Relaxed surfaces of ScHf3C4 (P2/m)

Miller indices refer to the conventional cell with roughly a = 5.7 Å, b = 3.3 Å, c = 22.0 Å, beta = 98.2°. A slab's termination, or an adsorbate's site, needn't be the most stable one. Unless it was free, the lattice is the bulk crystal's, which may come from another functional.

A (001) slab (16 C, 12 Hf and 4 Sc atoms), relaxed in r2SCAN with the first 18 atoms held:
32
Lattice="3.2919 0 0 0 5.7021 0 0 0 35.4832" pbc="T T F"
Hf 1.646 3.335 12.033
Hf 0 0.475 12.057
C 0 2.374 13.372
C 1.646 5.231 13.366
Hf 1.646 1.429 14.715
Hf 0 4.275 14.716
C 0 0.474 16.049
C 1.646 3.327 16.045
Hf 0 2.375 17.386
Hf 1.646 5.226 17.384
C 1.646 1.424 18.72
C 0 4.275 18.72
Hf 0 0.473 20.054
Hf 1.646 3.323 20.056
C 0 2.373 21.392
C 1.646 5.223 21.395
Hf 1.646 1.418 22.726
Hf 0 4.274 22.724
C 0 4.642 7.939
C 0 0.201 7.977
Sc 0 2.36 9.363
Sc 1.646 5.235 9.506
C 1.646 1.465 10.607
C 0 4.242 10.78
C 0 0.471 24.098
C 1.646 3.322 24.099
Hf 0 2.373 25.363
Hf 1.646 5.223 25.364
C 1.646 1.423 26.821
C 0 4.274 26.821
Sc 0 0.473 27.923
Sc 1.646 3.324 27.924

A (001) slab (32 C, 24 Hf and 8 Sc atoms), relaxed in r2SCAN:
64
Lattice="3.2919 0 0 0 11.4042 0 0 0 37.4403" pbc="T T F"
C 0 0.196 8.022
C 0 10.337 8
Sc 0 2.213 9.456
Sc 1.646 5.236 9.522
Sc 0 8.26 9.482
Sc 1.646 10.926 9.576
C 1.646 7.173 10.539
C 0 4.266 10.563
C 1.646 1.432 10.667
C 0 9.954 10.831
Hf 1.646 3.315 12.047
Hf 0 6.194 12.047
Hf 0 0.466 12.13
Hf 1.646 9.048 12.111
C 0 2.394 13.347
C 1.646 5.239 13.312
C 0 8.046 13.377
C 1.646 10.934 13.392
Hf 1.646 1.434 14.744
Hf 0 4.279 14.716
Hf 1.646 7.124 14.724
Hf 0 9.977 14.764
C 0 0.481 16.048
C 1.646 3.334 16.032
C 0 6.167 16.042
C 1.646 9.023 16.048
Hf 0 2.378 17.389
Hf 1.646 5.226 17.381
Hf 0 8.073 17.396
Hf 1.646 10.929 17.401
C 1.646 1.424 18.72
C 0 4.273 18.719
C 1.646 7.126 18.72
C 0 9.979 18.721
Hf 1.646 3.322 20.039
Hf 0 6.179 20.044
Hf 0 0.47 20.051
Hf 1.646 9.026 20.059
C 0 2.367 21.393
C 1.646 5.229 21.392
C 0 8.085 21.398
C 1.646 10.917 21.409
Hf 1.646 1.414 22.696
Hf 0 4.275 22.676
Hf 1.646 7.128 22.717
Hf 0 9.972 22.724
C 1.646 3.318 24.048
C 0 0.453 24.093
C 0 6.206 24.063
C 1.646 9.013 24.129
Hf 0 2.381 25.31
Hf 1.646 5.204 25.329
Hf 0 8.058 25.393
Hf 1.646 10.937 25.393
C 0 4.298 26.609
C 1.646 1.416 26.774
C 1.646 7.079 26.901
C 0 9.986 26.877
Sc 1.646 3.326 27.864
Sc 1.646 9.015 27.919
Sc 0 0.634 27.985
Sc 0 5.992 27.958
C 0 2.651 29.418
C 0 3.915 29.44

A (102) slab (48 C, 36 Hf and 12 Sc atoms), relaxed in r2SCAN with the first 32 atoms held:
96
Lattice="3.2919 0 0 0 26.1744 0 0 0 28.1137" pbc="T T F"
C 0 2.982 12.282
Sc 1.646 4.779 12.356
C 0 6.352 12.52
Hf 1.646 7.992 12.572
C 0 9.638 12.648
Hf 1.646 11.278 12.71
C 0 12.917 12.784
Hf 1.646 14.555 12.853
C 0 16.193 12.923
Hf 1.646 17.832 12.993
C 0 19.47 13.062
Hf 1.646 21.109 13.136
C 0 22.749 13.197
Hf 1.646 24.395 13.274
C 0 26.035 13.326
Sc 1.646 1.434 13.49
C 0 3.23 13.564
Sc 0 6.387 14.796
C 1.646 7.891 14.903
Hf 0 9.57 14.958
C 1.646 11.182 15.038
Hf 0 12.836 15.104
C 1.646 14.466 15.175
Hf 0 16.11 15.243
C 1.646 17.747 15.314
Hf 0 19.384 15.384
C 1.646 21.027 15.452
Hf 0 22.658 15.524
C 1.646 24.311 15.59
C 1.646 1.428 15.724
Hf 0 25.923 15.67
Sc 0 2.932 15.832
Sc 1.646 1.876 7.551
C 0 3.356 7.618
Hf 1.646 4.987 7.877
C 0 6.597 7.887
Hf 1.646 8.224 8.032
C 0 9.848 8.022
Hf 1.646 11.477 8.172
C 0 13.105 8.159
Hf 1.646 14.739 8.31
C 0 16.36 8.298
C 0 0.071 8.359
C 0 19.606 8.439
Hf 1.646 17.998 8.451
Hf 1.646 21.244 8.581
C 0 22.84 8.563
Sc 1.646 24.403 8.612
C 0 1.117 9.13
Sc 0 3.255 10.01
C 1.646 4.802 10.076
Hf 0 6.48 10.212
C 1.646 8.097 10.248
Hf 0 9.748 10.361
C 1.646 11.378 10.388
Hf 0 13.014 10.499
C 1.646 14.649 10.526
Hf 0 16.279 10.638
C 1.646 17.918 10.668
Hf 0 19.544 10.776
C 1.646 21.197 10.801
Hf 0 22.817 10.878
C 1.646 24.518 10.893
Sc 0 25.979 11.058
C 0 6.058 17.065
Sc 1.646 7.884 17.19
Hf 1.646 11.108 17.349
C 0 9.47 17.356
C 0 12.764 17.436
Hf 1.646 14.398 17.458
C 0 16.034 17.567
Hf 1.646 17.665 17.599
C 0 19.297 17.71
Hf 1.646 20.93 17.74
C 0 22.561 17.849
Hf 1.646 24.194 17.882
Hf 1.646 1.293 18.02
C 0 25.83 17.989
C 0 2.927 18.132
Sc 1.646 4.511 18.251
C 0 6.257 18.36
Sc 0 9.635 19.609
C 1.646 11.098 19.683
Hf 0 12.736 19.651
C 1.646 14.341 19.794
Hf 0 15.959 19.785
C 1.646 17.589 19.937
Hf 0 19.209 19.927
C 1.646 20.844 20.078
Hf 0 22.466 20.068
C 1.646 24.106 20.215
Hf 0 25.719 20.206
C 1.646 1.198 20.347
Hf 0 2.777 20.349
C 1.646 4.479 20.497
Sc 0 5.911 20.563
